Relaxed structures from a DFT study of gaseous BH(NH2)2; name: diaminoborane

They can include metastable forms and fragments. An ion may have rearranged or come apart. Learned potentials proposed many of the starting structures.

The neutral form of BH(NH2)2 (1 B, 5 H and 2 N atoms, singlet), relaxed in ωB97X-D3(BJ):
8
pbc="F F F"
B 0.105 0.172 -0.444
H 0.365 0.592 -1.538
N 0.942 0.531 0.639
H 1.742 1.125 0.518
H 0.805 0.225 1.587
N -1.025 -0.666 -0.288
H -1.318 -1.065 0.587
H -1.614 -0.913 -1.062

The cation of BH(NH2)2 (1 B, 5 H and 2 N atoms, charge +1, doublet), relaxed in ωB97X-D3(BJ):
8
pbc="F F F"
B 0.126 0.206 -0.523
H 0.384 0.629 -1.595
N 0.91 0.501 0.632
H 1.736 1.093 0.583
H 0.722 0.157 1.57
N -0.996 -0.641 -0.277
H -1.252 -1.024 0.629
H -1.63 -0.92 -1.022
